Relaxed point defects in BiTiRuO6 (P312)

Each is one defect in a periodic cell, named by the atoms that it adds and removes. Nearby atoms may have rearranged, and its site needn't be the most stable one. Unless it was free, the lattice is the bulk crystal's, which may come from another functional.

One interstitial He atom (Bi2HeO12Ru2Ti2), relaxed in r2SCAN with the lattice free:
19
Lattice="0 -0.0001 10.1142 -2.5676 -4.4474 10.1142 5.1354 -0.0001 10.1142" pbc="T T T"
O 0.898 -1.542 8.56
He -0.027 -2.917 10.091
Ti 2.54 -1.434 12.588
Ru -0.027 -2.917 12.735
O 0.923 -1.612 13.766
O -0.682 -4.392 16.531
O 1.578 -2.746 16.531
O 4.158 -1.612 16.531
Ru -0.027 -2.917 17.562
Ti 2.54 -1.434 17.708
O 0.701 -4.406 18.674
O 3.455 -2.803 18.674
Bi 2.54 -4.399 20.205
O -0.755 -4.406 21.736
O 1.626 -2.803 21.736
O 4.183 -1.542 21.736
O 0.627 -4.392 23.88
O 3.503 -2.746 23.88
Bi 2.54 -4.399 25.262
